Relaxed point defects in Ba3Sn2O7 (I4/mmm)

Each is one defect in a periodic cell, named by the atoms that it adds and removes. Nearby atoms may have rearranged, and its site needn't be the most stable one. Unless it was free, the lattice is the bulk crystal's, which may come from another functional.

O in place of one Sn atom (Ba27O64Sn17, charge -4), loosely relaxed in r2SCAN:
108
Lattice="12.445 0 0 0 12.445 0 6.2225 6.2225 10.782" pbc="T T T"
Ba 6.222 6.221 0.004
Ba 1.917 1.917 0.107
Ba 10.526 1.913 0.115
Ba 1.915 10.525 0.115
Ba 10.521 10.522 0.114
O 4.239 2.115 2.017
O 12.492 2.226 2.048
O 2.114 4.241 2.017
Sn 4.171 4.172 2.035
O 6.236 4.178 1.995
O 4.177 6.236 1.994
O 8.269 6.202 2.012
O 12.431 6.217 1.968
O 10.323 8.209 2.008
O 6.201 8.27 2.011
Sn 8.267 8.269 2.039
O 12.399 10.211 2.047
O 8.206 10.324 2.009
O 6.218 12.433 1.967
O 10.211 12.401 2.047
O 2.226 12.494 2.048
O 8.245 2.079 2.051
Sn 8.311 4.124 2.07
O 10.356 4.168 2.06
Sn 12.452 4.186 2.061
O 2.078 8.246 2.051
Sn 4.123 8.311 2.07
Sn 12.43 8.251 2.059
O 4.168 10.357 2.057
Sn 8.251 12.431 2.059
Sn 4.186 12.453 2.061
Ba 10.294 10.296 3.866
Ba 14.252 10.634 3.868
Ba 10.633 14.252 3.867
Ba 14.595 14.592 3.874
Ba 6.217 6.222 3.956
Ba 10.362 6.182 3.977
Ba 14.52 6.252 3.981
Ba 6.183 10.359 3.977
Ba 6.249 14.519 3.98
O 4.194 4.194 4.106
O 8.245 4.179 4.128
O 12.482 4.29 4.142
O 12.393 8.146 4.141
O 4.177 8.25 4.127
O 8.255 8.253 4.111
O 8.145 12.397 4.141
O 4.292 12.482 4.142
O 11.926 11.925 4.589
O 12.956 12.962 4.594
O 6.227 6.218 6.561
O 10.384 6.226 6.606
O 14.493 6.207 6.61
O 6.222 10.387 6.606
O 14.5 10.37 6.649
O 6.208 14.493 6.609
O 10.375 14.493 6.648
Ba 8.335 4.107 6.747
Ba 12.447 4.115 6.749
Ba 4.111 8.326 6.744
O 10.317 10.316 6.675
Ba 4.113 12.452 6.748
O 14.581 14.583 6.676
Ba 4.13 4.128 6.761
Ba 8.305 8.311 6.768
Ba 12.436 8.319 6.751
Ba 8.319 12.428 6.752
Ba 12.443 12.436 6.998
Sn 6.22 6.219 8.59
O 8.321 6.212 8.618
O 16.564 6.22 8.611
O 6.212 8.319 8.617
O 6.223 16.562 8.613
Sn 10.371 6.215 8.677
O 12.442 6.218 8.666
Sn 14.513 6.222 8.678
O 10.38 8.28 8.716
O 14.507 8.292 8.68
Sn 10.341 10.339 8.723
Sn 6.218 10.369 8.676
O 8.282 10.375 8.719
Sn 14.535 10.351 8.714
O 16.593 10.381 8.675
O 6.221 12.44 8.666
Sn 6.223 14.511 8.678
O 8.293 14.503 8.678
Sn 10.351 14.534 8.714
Sn 14.543 14.541 8.723
O 16.603 14.504 8.734
O 10.382 16.591 8.678
O 14.507 16.601 8.733
O 12.441 10.343 8.768
O 10.345 12.439 8.767
O 14.541 12.443 8.753
O 12.444 14.538 8.752
O 6.216 6.216 10.552
O 10.404 6.2 10.73
O 14.48 6.242 10.73
O 6.198 10.404 10.729
O 6.243 14.478 10.73
Ba 12.45 8.289 10.756
O 10.376 10.375 10.76
O 14.539 10.356 10.769
Ba 8.289 12.449 10.756
Ba 16.59 12.431 10.759
O 10.356 14.536 10.768
O 14.483 14.483 10.762
Ba 12.432 16.59 10.758

O in place of one Sn atom (Ba27O64Sn17, charge -1, atomic moments summing to 0.9 μB), loosely relaxed in r2SCAN:
108
Lattice="12.445 0 0 0 12.445 0 6.2225 6.2225 10.782" pbc="T T T"
Ba 2.008 10.523 0.048
Ba 10.429 10.524 0.049
Ba 1.916 1.912 0.129
Ba 10.521 1.911 0.128
O 12.441 8.49 0.067
O 6.218 4.198 2.043
O 4.109 6.235 2.042
O 8.324 6.234 2.043
O 12.441 6.199 1.965
O 6.218 8.236 2.046
Sn 4.152 8.294 2.049
Sn 8.284 8.294 2.049
O 4.236 10.342 2.041
O 8.198 10.343 2.043
O 6.218 12.461 2.005
O 4.189 2.09 2.065
O 8.245 2.089 2.064
Sn 4.144 4.147 2.061
Sn 8.292 4.146 2.061
O 2.089 4.179 2.057
O 10.346 4.18 2.058
Sn 12.44 4.154 2.096
Sn 12.44 8.189 2.08
O 2.037 8.383 2.055
O 10.398 8.382 2.053
O 2.237 12.407 2.109
Sn 4.204 12.442 2.08
Sn 8.23 12.443 2.079
O 10.197 12.408 2.106
O 12.439 2.186 2.182
O 12.437 10.649 2.338
O 12.435 11.999 2.721
Ba 10.393 14.453 3.883
Ba 14.487 14.453 3.883
Ba 6.217 6.218 3.978
Ba 10.344 6.192 4.014
Ba 14.538 6.191 4.013
Ba 6.214 10.355 4.017
Ba 10.218 10.365 3.994
Ba 14.662 10.367 3.994
Ba 6.22 14.534 4.017
O 4.147 4.164 4.126
O 8.287 4.164 4.126
O 4.129 8.291 4.118
O 8.305 8.292 4.119
O 12.44 8.299 4.096
O 12.439 12.122 4.141
O 12.44 4.299 4.171
O 4.265 12.421 4.168
O 8.17 12.417 4.166
O 6.222 6.232 6.591
O 10.393 6.224 6.625
O 14.49 6.226 6.625
O 10.368 10.385 6.644
O 14.516 10.387 6.644
O 10.387 14.486 6.633
O 14.501 14.488 6.633
O 6.222 10.426 6.665
O 6.218 14.465 6.652
Ba 4.124 4.124 6.767
Ba 8.316 4.119 6.768
Ba 12.443 4.145 6.77
Ba 4.14 8.307 6.798
Ba 8.301 8.304 6.801
Ba 12.443 8.303 6.764
Ba 4.169 12.456 6.793
Ba 8.271 12.461 6.792
Ba 12.443 12.429 6.864
Sn 6.221 6.215 8.628
O 8.325 6.218 8.643
O 16.56 6.219 8.638
O 6.221 16.564 8.607
Sn 10.374 6.227 8.691
O 12.442 6.219 8.706
Sn 14.51 6.228 8.69
O 6.221 8.317 8.653
O 10.387 8.3 8.702
O 14.503 8.301 8.703
Sn 6.22 10.371 8.727
O 8.295 10.389 8.727
Sn 10.356 10.355 8.716
O 12.444 10.381 8.709
Sn 14.531 10.356 8.716
O 16.591 10.389 8.727
O 10.384 12.442 8.728
O 14.505 12.444 8.729
Sn 6.221 14.533 8.719
O 8.29 14.509 8.743
Sn 10.359 14.524 8.708
O 12.443 14.505 8.729
Sn 14.526 14.525 8.708
O 16.595 14.509 8.743
O 10.367 16.586 8.712
O 14.519 16.588 8.713
O 6.221 12.471 8.827
O 6.218 6.174 10.598
O 10.394 6.223 10.756
O 14.49 6.223 10.756
Ba 12.442 8.305 10.762
O 6.219 10.341 10.778
O 10.383 10.386 10.776
O 14.5 10.387 10.776
Ba 8.319 12.413 10.764
Ba 12.442 12.441 10.778
Ba 16.565 12.412 10.767
O 10.362 14.505 10.773
O 14.519 14.505 10.773
Ba 12.44 16.586 10.756

O in place of one Sn atom (Ba27O64Sn17, charge -3, atomic moments summing to 0.9 μB), loosely relaxed in r2SCAN:
108
Lattice="12.445 0 0 0 12.445 0 6.2225 6.2225 10.782" pbc="T T T"
Ba 6.219 6.219 0
Ba 1.916 1.916 0.121
Ba 10.525 1.912 0.115
Ba 1.912 10.525 0.114
Ba 10.52 10.52 0.121
O 4.228 2.116 2.022
O 8.258 2.081 2.044
O 2.116 4.23 2.021
Sn 4.172 4.173 2.032
O 6.234 4.178 2.012
O 10.354 4.174 2.046
O 4.177 6.235 2.012
O 8.258 6.202 2.012
O 12.437 6.218 1.96
O 10.32 8.208 2.022
O 2.08 8.259 2.045
O 6.201 8.261 2.013
Sn 8.264 8.264 2.032
O 8.205 10.32 2.025
O 4.17 10.354 2.045
O 6.217 12.44 1.959
O 12.481 2.215 2.095
Sn 8.304 4.13 2.054
Sn 12.455 4.181 2.068
Sn 4.13 8.305 2.055
Sn 12.425 8.255 2.069
O 12.397 10.22 2.096
Sn 8.254 12.426 2.069
O 10.22 12.398 2.096
O 2.215 12.486 2.096
Sn 4.181 12.454 2.069
Ba 10.27 10.264 3.879
Ba 14.364 10.517 3.865
Ba 10.515 14.365 3.866
Ba 14.61 14.616 3.878
Ba 6.218 6.217 3.965
Ba 10.361 6.193 3.983
Ba 14.517 6.243 3.984
Ba 6.183 10.369 3.983
Ba 6.249 14.514 3.984
O 8.286 4.148 4.12
O 4.181 4.178 4.111
O 12.466 4.304 4.147
O 12.413 8.132 4.148
O 4.147 8.285 4.121
O 8.25 8.258 4.11
O 8.135 12.409 4.148
O 4.299 12.474 4.147
O 11.965 11.968 4.452
O 12.911 12.915 4.45
O 6.222 6.222 6.574
O 10.39 6.215 6.614
O 14.495 6.221 6.613
O 6.225 10.381 6.614
O 14.503 10.382 6.643
O 6.216 14.496 6.613
O 10.384 14.504 6.644
Ba 12.453 4.128 6.744
Ba 12.435 8.309 6.744
O 10.354 10.356 6.652
Ba 4.137 12.44 6.744
Ba 8.307 12.44 6.744
O 14.533 14.524 6.651
Ba 4.132 4.135 6.771
Ba 8.321 4.115 6.759
Ba 4.116 8.323 6.759
Ba 8.312 8.3 6.773
Ba 12.444 12.443 7.006
Sn 6.221 6.219 8.607
O 8.319 6.216 8.62
O 16.567 6.219 8.614
O 6.221 8.317 8.618
O 6.221 16.565 8.615
Sn 10.369 6.22 8.682
O 12.443 6.219 8.689
Sn 14.516 6.218 8.68
O 10.38 8.289 8.705
O 14.51 8.29 8.689
Sn 10.346 10.344 8.716
Sn 14.539 10.345 8.713
Sn 6.22 10.368 8.682
O 8.29 10.375 8.704
O 12.443 10.359 8.75
O 16.593 10.374 8.689
O 6.222 12.441 8.69
O 10.362 12.441 8.75
Sn 6.221 14.514 8.68
O 8.292 14.507 8.69
Sn 10.348 14.537 8.713
Sn 14.541 14.54 8.714
O 16.595 14.505 8.701
O 10.38 16.592 8.688
O 14.51 16.593 8.703
O 14.526 12.441 8.75
O 12.443 14.522 8.751
O 6.217 6.217 10.568
O 10.381 6.214 10.738
O 14.502 6.22 10.738
O 6.214 10.38 10.738
O 6.221 14.501 10.738
Ba 12.45 8.292 10.752
O 10.387 10.386 10.758
O 14.523 10.359 10.764
Ba 8.292 12.449 10.752
Ba 16.591 12.432 10.752
O 10.36 14.523 10.765
O 14.499 14.498 10.758
Ba 12.433 16.591 10.752

O in place of one Sn atom (Ba27O64Sn17, charge +1, atomic moments summing to 2.6 μB), loosely relaxed in r2SCAN:
108
Lattice="12.445 0 0 0 12.445 0 6.2225 6.2225 10.782" pbc="T T T"
Ba 2.059 10.457 0.038
Ba 10.382 10.459 0.035
Ba 2.045 2.006 0.062
Ba 10.394 2.006 0.057
O 12.444 8.46 0.078
O 4.202 2.101 2.037
O 8.232 2.103 2.034
O 2.074 4.167 2.035
Sn 4.149 4.159 2.049
O 6.219 4.217 2.032
Sn 8.289 4.159 2.049
O 10.365 4.167 2.036
Sn 12.442 4.174 2.025
O 4.107 6.239 2.035
O 8.33 6.239 2.032
O 12.44 6.191 2.044
Sn 4.157 8.299 2.046
O 6.22 8.252 2.037
Sn 8.282 8.3 2.046
O 4.213 10.351 2.033
O 8.225 10.352 2.033
O 2.214 12.447 2.031
Sn 4.197 12.45 2.049
O 6.22 12.452 2.015
Sn 8.243 12.451 2.046
O 10.227 12.451 2.034
Sn 12.443 8.191 2.094
O 2.039 8.381 2.055
O 10.4 8.381 2.053
O 12.444 2.168 2.347
O 12.433 10.662 2.344
O 12.457 11.99 2.714
Ba 10.319 14.459 3.924
Ba 14.564 14.459 3.923
Ba 6.221 6.229 3.977
Ba 10.3 6.212 4.001
Ba 14.58 6.214 3.998
Ba 6.22 10.373 3.997
Ba 10.224 10.365 4.001
Ba 14.655 10.359 3.999
Ba 6.22 14.538 3.998
O 12.443 4.024 4.096
O 4.134 4.165 4.114
O 8.304 4.165 4.112
O 4.126 8.291 4.111
O 8.314 8.29 4.111
O 12.44 8.294 4.106
O 12.444 12.128 4.112
O 4.213 12.43 4.139
O 8.229 12.433 4.137
O 6.222 6.223 6.599
O 10.345 6.218 6.624
O 14.539 6.215 6.621
O 6.22 10.421 6.65
O 10.362 10.389 6.64
O 14.525 10.393 6.639
O 10.376 14.494 6.635
O 14.513 14.494 6.634
O 6.22 14.505 6.666
Ba 4.144 4.125 6.774
Ba 8.301 4.125 6.772
Ba 12.441 4.111 6.781
Ba 4.145 8.312 6.781
Ba 8.296 8.313 6.78
Ba 12.445 8.324 6.757
Ba 4.18 12.465 6.793
Ba 8.262 12.464 6.79
Ba 12.443 12.43 6.852
Sn 6.22 6.231 8.626
O 8.298 6.227 8.736
Sn 10.379 6.225 8.682
O 12.443 6.222 8.658
Sn 14.507 6.225 8.679
O 16.587 6.225 8.729
O 6.222 8.313 8.661
O 10.362 8.3 8.706
O 14.526 8.3 8.704
Sn 6.22 10.375 8.707
O 8.291 10.391 8.728
Sn 10.359 10.367 8.703
O 12.443 10.382 8.71
Sn 14.527 10.367 8.702
O 16.595 10.39 8.725
O 10.379 12.449 8.726
O 14.509 12.45 8.727
Sn 6.22 14.542 8.731
O 8.287 14.518 8.748
Sn 10.36 14.527 8.701
O 12.444 14.519 8.716
Sn 14.527 14.526 8.701
O 6.223 16.595 8.693
O 10.365 16.592 8.706
O 14.521 16.591 8.704
O 6.221 12.468 8.827
O 16.599 14.521 8.752
O 6.219 6.249 10.669
O 10.415 6.224 10.737
O 14.474 6.223 10.735
Ba 16.552 12.443 10.748
Ba 12.441 16.585 10.746
Ba 12.442 8.318 10.751
O 6.219 10.286 10.773
O 10.366 10.385 10.766
O 14.521 10.384 10.765
Ba 8.333 12.443 10.752
Ba 12.443 12.446 10.766
O 10.355 14.516 10.77
O 14.53 14.519 10.77

Ba in place of one O atom (Ba28O62Sn18, charge +2), relaxed in r2SCAN:
108
Lattice="12.445 0 0 0 12.445 0 6.2225 6.2225 10.782" pbc="T T T"
Ba 2.088 2.049 0.012
Ba 10.396 2.041 0.036
Ba 2.088 10.397 0.012
Ba 10.396 10.404 0.036
O 8.372 12.445 0.038
O 12.391 12.446 0.122
O 10.37 4.294 1.946
O 10.371 8.153 1.946
O 4.175 2.091 2.008
O 6.211 4.145 2.014
O 2.122 4.154 2.014
Sn 4.17 4.166 2.022
Sn 8.249 4.189 2.002
Sn 12.513 4.201 2.006
O 4.172 6.223 2.027
O 8.213 6.222 1.952
O 12.539 6.223 1.955
Sn 12.513 8.245 2.005
O 2.122 8.294 2.013
Sn 4.17 8.28 2.022
O 6.211 8.302 2.014
Sn 8.249 8.255 2.001
O 4.176 10.355 2.007
O 6.242 12.446 2.022
O 8.318 2.106 2.081
O 12.433 2.162 2.07
O 8.316 10.338 2.08
O 12.434 10.283 2.071
O 2.143 12.446 2.062
Sn 4.182 12.446 2.057
Sn 8.286 12.444 2.123
Sn 12.463 12.446 2.264
O 10.303 12.443 2.419
Ba 10.366 2.62 3.827
Ba 10.365 9.827 3.826
Ba 14.629 10.284 3.948
Ba 6.213 6.223 3.994
Ba 10.377 6.223 3.962
Ba 14.558 6.224 3.99
Ba 6.204 10.341 3.983
Ba 6.205 14.549 3.983
Ba 14.628 14.606 3.95
O 4.155 4.146 4.102
O 8.298 4.242 4.079
O 12.46 4.254 4.086
O 8.298 8.204 4.078
O 12.459 8.193 4.085
O 4.155 8.301 4.103
O 4.19 12.446 4.127
O 8.111 12.445 4.226
Ba 10.362 12.443 5.293
O 10.402 10.234 6.531
O 10.402 14.652 6.53
O 10.37 6.221 6.642
O 6.23 6.222 6.688
O 14.552 6.221 6.661
O 6.172 10.35 6.677
O 14.581 10.387 6.657
O 6.171 14.537 6.676
O 14.582 14.5 6.656
Ba 4.17 4.186 6.785
Ba 8.28 4.193 6.795
Ba 12.483 4.19 6.779
Ba 4.17 8.258 6.784
Ba 8.279 8.251 6.795
Ba 12.483 8.254 6.778
Ba 4.162 12.443 6.784
Ba 7.84 12.444 6.936
Ba 12.893 12.443 6.971
O 10.388 12.444 8.338
Sn 10.381 10.371 8.624
Sn 10.381 14.517 8.624
Sn 10.384 6.222 8.704
O 12.463 6.221 8.734
Sn 14.541 6.221 8.73
O 10.387 8.307 8.711
O 14.517 8.275 8.726
Sn 6.201 10.319 8.738
Sn 14.566 10.313 8.73
O 8.298 10.391 8.671
O 12.473 10.402 8.668
O 8.298 14.496 8.67
O 12.473 14.486 8.668
Sn 6.201 14.569 8.737
Sn 14.565 14.574 8.729
O 10.385 16.581 8.712
O 14.517 16.613 8.726
Sn 6.228 6.222 8.772
O 8.304 6.222 8.768
O 16.609 6.221 8.767
O 6.249 8.272 8.766
O 16.602 10.293 8.77
O 6.115 12.443 8.779
O 14.626 12.443 8.785
O 16.601 14.593 8.77
O 6.249 16.617 8.766
O 10.39 10.46 10.7
Ba 8.334 12.444 10.741
Ba 12.436 12.444 10.746
O 10.391 14.429 10.7
O 10.397 6.223 10.761
Ba 12.443 8.285 10.76
O 14.485 10.329 10.755
O 6.277 10.356 10.753
Ba 16.603 12.444 10.752
O 6.278 14.533 10.752
O 14.485 14.558 10.754
Ba 12.442 16.603 10.76

Ba in place of one O atom (Ba28O62Sn18, charge +4), loosely relaxed in r2SCAN:
108
Lattice="12.445 0 0 0 12.445 0 6.2225 6.2225 10.782" pbc="T T T"
O 4.067 12.445 0.014
O 8.473 12.445 0.07
O 10.388 4.266 1.944
O 8.231 6.223 1.939
O 12.531 6.223 1.938
O 10.388 8.18 1.945
Sn 12.442 12.446 1.905
O 4.137 2.071 2.004
O 2.104 4.129 2.001
O 6.213 4.115 2.005
Sn 4.165 4.162 2.009
Sn 8.254 4.184 1.995
Sn 12.505 4.181 2.012
O 4.16 6.223 2.022
O 2.105 8.318 2.003
Sn 4.165 8.284 2.01
O 6.213 8.333 2.004
Sn 8.254 8.261 1.995
Sn 12.505 8.265 2.013
O 4.138 10.375 2.004
O 6.249 12.447 2.019
O 8.37 2.076 2.086
O 8.368 10.369 2.083
Sn 4.16 12.446 2.073
Sn 8.32 12.445 2.128
O 12.437 2.032 2.21
O 12.438 10.415 2.21
O 1.984 12.446 2.289
O 10.51 12.444 2.62
Ba 10.332 2.638 3.869
Ba 10.331 9.808 3.866
Ba 6.208 6.223 3.968
Ba 10.381 6.223 3.954
Ba 14.553 6.222 3.981
Ba 14.653 10.243 3.982
Ba 6.206 10.348 3.977
Ba 6.206 14.544 3.977
Ba 14.652 14.648 3.983
O 4.142 4.127 4.079
O 8.291 4.239 4.059
O 12.465 4.224 4.07
O 8.29 8.207 4.058
O 12.465 8.223 4.07
O 4.142 8.319 4.08
O 4.17 12.447 4.121
O 8.165 12.445 4.204
Ba 10.359 12.444 5.352
O 10.412 10.239 6.546
O 10.411 14.648 6.547
O 6.235 6.222 6.609
O 10.406 6.221 6.642
O 14.509 6.22 6.658
O 6.166 10.387 6.679
O 14.568 10.395 6.668
O 6.167 14.501 6.68
O 14.568 14.493 6.668
Ba 4.163 4.175 6.764
Ba 8.288 4.183 6.777
Ba 12.48 4.203 6.787
Ba 12.481 8.241 6.787
Ba 4.163 8.267 6.765
Ba 8.288 8.26 6.776
Ba 4.158 12.444 6.798
Ba 7.832 12.444 6.947
Ba 12.908 12.443 7.027
O 10.387 12.444 8.337
Sn 10.384 10.373 8.632
Sn 10.384 14.514 8.632
Sn 6.227 6.221 8.655
O 8.303 6.221 8.718
Sn 10.379 6.221 8.703
Sn 14.546 6.221 8.725
O 16.607 6.22 8.704
O 6.247 8.27 8.708
O 10.389 8.305 8.726
O 14.521 8.272 8.738
Sn 6.201 10.312 8.741
Sn 14.562 10.313 8.738
O 8.296 10.384 8.684
O 12.473 10.409 8.689
O 8.296 14.504 8.685
O 12.473 14.478 8.689
Sn 6.201 14.576 8.741
Sn 14.562 14.574 8.738
O 6.247 16.618 8.706
O 10.39 16.583 8.727
O 14.522 16.615 8.738
O 12.463 6.221 8.807
O 16.602 10.304 8.774
O 6.14 12.445 8.831
O 14.621 12.444 8.813
O 16.602 14.582 8.774
O 18.603 6.221 10.731
Ba 8.353 8.318 10.73
O 10.379 10.453 10.705
O 10.379 14.438 10.704
Ba 8.353 16.572 10.73
Ba 16.58 16.574 10.749
Ba 12.442 8.277 10.774
Ba 16.579 8.315 10.75
O 6.266 10.255 10.776
O 14.497 10.307 10.762
Ba 8.329 12.445 10.75
Ba 12.432 12.444 10.76
Ba 16.602 12.445 10.764
O 6.265 14.635 10.777
O 14.497 14.581 10.762
Ba 12.442 16.612 10.773

Ba in place of one O atom (Ba28O62Sn18, charge +3, atomic moments summing to 0.5 μB), relaxed in r2SCAN:
108
Lattice="12.445 0 0 0 12.445 0 6.2225 6.2225 10.782" pbc="T T T"
O 12.381 12.445 0.035
O 8.42 12.446 0.056
O 10.381 4.275 1.946
O 8.226 6.222 1.948
O 10.382 8.171 1.946
O 4.155 2.079 2.005
O 2.109 4.135 2.009
O 6.21 4.131 2.011
Sn 4.164 4.162 2.02
Sn 8.25 4.186 2.001
Sn 12.508 4.186 2.011
O 4.161 6.223 2.027
O 12.535 6.222 1.951
O 2.11 8.312 2.01
Sn 4.165 8.285 2.021
O 6.21 8.316 2.011
Sn 8.25 8.258 2
Sn 12.509 8.258 2.01
O 4.156 10.368 2.005
O 6.246 12.447 2.026
O 8.342 2.091 2.082
O 12.432 2.086 2.132
O 8.341 10.353 2.08
O 12.433 10.358 2.131
O 2.064 12.447 2.138
Sn 4.168 12.446 2.062
Sn 8.31 12.444 2.128
Sn 12.448 12.445 2.059
O 10.398 12.445 2.491
Ba 10.345 9.822 3.848
Ba 10.344 2.623 3.851
Ba 6.211 6.223 3.983
Ba 10.38 6.223 3.958
Ba 14.553 6.224 3.986
Ba 6.203 10.348 3.979
Ba 14.631 10.277 3.967
Ba 6.203 14.543 3.979
Ba 14.631 14.614 3.968
O 4.146 4.136 4.093
O 8.295 4.24 4.07
O 12.46 4.231 4.076
O 8.295 8.207 4.069
O 12.46 8.216 4.076
O 4.147 8.311 4.094
O 4.167 12.447 4.119
O 8.152 12.445 4.214
Ba 10.38 12.444 5.328
O 10.403 10.233 6.542
O 10.403 14.655 6.542
O 6.232 6.221 6.649
O 10.389 6.221 6.641
O 14.53 6.221 6.661
O 6.171 10.368 6.677
O 14.579 10.388 6.666
O 6.171 14.519 6.677
O 14.581 14.5 6.666
Ba 4.164 4.178 6.772
Ba 8.283 4.189 6.785
Ba 12.484 4.195 6.784
Ba 12.484 8.25 6.784
Ba 4.164 8.266 6.772
Ba 8.283 8.255 6.785
Ba 4.168 12.443 6.79
Ba 7.838 12.444 6.937
Ba 12.905 12.444 7
O 10.39 12.444 8.342
Sn 10.384 10.372 8.63
Sn 10.385 14.517 8.63
Sn 6.226 6.221 8.713
O 8.303 6.221 8.744
Sn 10.382 6.222 8.703
Sn 14.543 6.221 8.729
O 16.609 6.221 8.735
O 6.249 8.271 8.737
O 10.387 8.306 8.721
O 14.521 8.273 8.735
Sn 6.203 10.316 8.738
Sn 14.565 10.313 8.735
O 8.298 10.387 8.681
O 12.474 10.401 8.682
O 8.299 14.5 8.68
O 12.474 14.487 8.683
Sn 6.204 14.571 8.737
Sn 14.565 14.574 8.735
O 6.249 16.617 8.737
O 10.386 16.583 8.721
O 14.522 16.615 8.737
O 12.463 6.221 8.772
O 16.604 10.298 8.775
O 6.131 12.444 8.809
O 14.63 12.444 8.802
O 16.604 14.588 8.776
O 10.383 10.455 10.705
Ba 8.33 12.445 10.748
O 10.382 14.435 10.706
O 10.347 6.223 10.777
Ba 8.335 8.295 10.757
Ba 12.443 8.28 10.768
Ba 16.596 8.29 10.779
O 6.271 10.303 10.767
O 14.493 10.317 10.76
Ba 12.433 12.444 10.754
Ba 16.605 12.444 10.76
O 6.273 14.585 10.766
O 14.493 14.569 10.76
Ba 8.336 16.595 10.758
Ba 12.443 16.61 10.768
Ba 16.597 16.597 10.779

Ba in place of one Sn atom (Ba28O63Sn17, charge -2), relaxed in r2SCAN:
108
Lattice="12.445 0 0 0 12.445 0 6.2225 6.2225 10.782" pbc="T T T"
Ba 2.047 2.048 0.01
Ba 10.394 2.049 0.012
Ba 6.221 6.221 0.009
Ba 2.048 10.395 0.01
Ba 10.392 10.394 0.013
O 6.22 4.187 2.033
O 4.183 6.222 2.035
O 8.253 6.222 2.035
O 12.444 6.221 1.972
O 6.22 8.256 2.036
O 6.221 12.446 1.978
O 4.212 2.104 2.057
O 8.228 2.103 2.057
O 12.44 2.339 2.068
O 2.102 4.214 2.057
Sn 4.153 4.155 2.073
Sn 8.288 4.154 2.073
O 10.338 4.218 2.057
Sn 12.443 4.252 2.082
O 2.102 8.233 2.056
O 10.338 8.228 2.059
Sn 12.442 8.189 2.084
Sn 4.153 8.289 2.072
Sn 8.287 8.288 2.073
O 12.439 10.101 2.085
O 4.212 10.34 2.057
O 8.225 10.339 2.058
O 2.339 12.444 2.069
Sn 4.252 12.446 2.083
Sn 8.19 12.445 2.083
O 10.102 12.44 2.07
Ba 12.444 12.442 2.181
Ba 6.221 6.222 3.974
Ba 10.343 6.22 4.021
Ba 14.541 6.221 4.02
Ba 6.22 10.345 4.02
Ba 10.362 10.371 4.004
Ba 14.525 10.365 4.003
Ba 6.22 14.544 4.021
Ba 10.372 14.518 4.008
Ba 14.515 14.522 4.007
O 4.155 4.158 4.143
O 8.282 4.157 4.143
O 4.149 8.291 4.142
O 8.286 8.29 4.144
O 12.444 4.298 4.171
O 12.444 8.139 4.173
O 4.293 12.443 4.172
O 8.143 12.444 4.171
O 12.413 12.497 4.614
O 6.221 6.221 6.567
O 10.389 6.221 6.633
O 14.498 6.219 6.631
O 6.221 10.392 6.632
O 6.221 14.495 6.633
O 10.344 10.343 6.66
O 14.541 10.346 6.658
O 10.341 14.546 6.663
O 14.543 14.543 6.662
Ba 4.129 4.128 6.777
Ba 8.313 4.13 6.778
Ba 12.443 4.148 6.777
Ba 4.13 8.312 6.777
Ba 8.312 8.311 6.778
Ba 12.444 8.292 6.779
Ba 4.15 12.445 6.778
Ba 8.294 12.445 6.779
Ba 12.443 12.444 6.961
Sn 6.221 6.221 8.585
O 8.323 6.221 8.639
O 16.564 6.219 8.635
O 6.222 8.323 8.636
O 6.221 16.564 8.636
Sn 10.376 6.221 8.695
O 12.443 6.22 8.675
Sn 14.511 6.221 8.692
O 10.365 8.297 8.729
O 14.525 8.297 8.726
Sn 6.221 10.376 8.694
O 8.297 10.364 8.728
Sn 10.361 10.361 8.716
Sn 14.526 10.361 8.715
O 16.59 10.362 8.726
O 6.221 12.444 8.679
Sn 6.221 14.511 8.694
O 8.296 14.522 8.731
Sn 10.36 14.528 8.717
Sn 14.527 14.527 8.717
O 16.591 14.522 8.73
O 10.364 16.591 8.731
O 14.523 16.591 8.73
O 12.444 10.335 8.767
O 10.338 12.444 8.766
O 14.552 12.444 8.767
O 12.443 14.549 8.766
O 6.218 6.22 10.525
O 10.422 6.222 10.744
O 14.466 6.222 10.742
O 6.219 10.419 10.742
O 6.219 14.473 10.745
Ba 12.444 8.311 10.759
O 10.362 10.364 10.777
O 14.526 10.362 10.776
Ba 8.309 12.444 10.759
Ba 16.576 12.443 10.761
O 10.362 14.525 10.777
O 14.523 14.524 10.777
Ba 12.443 16.578 10.76
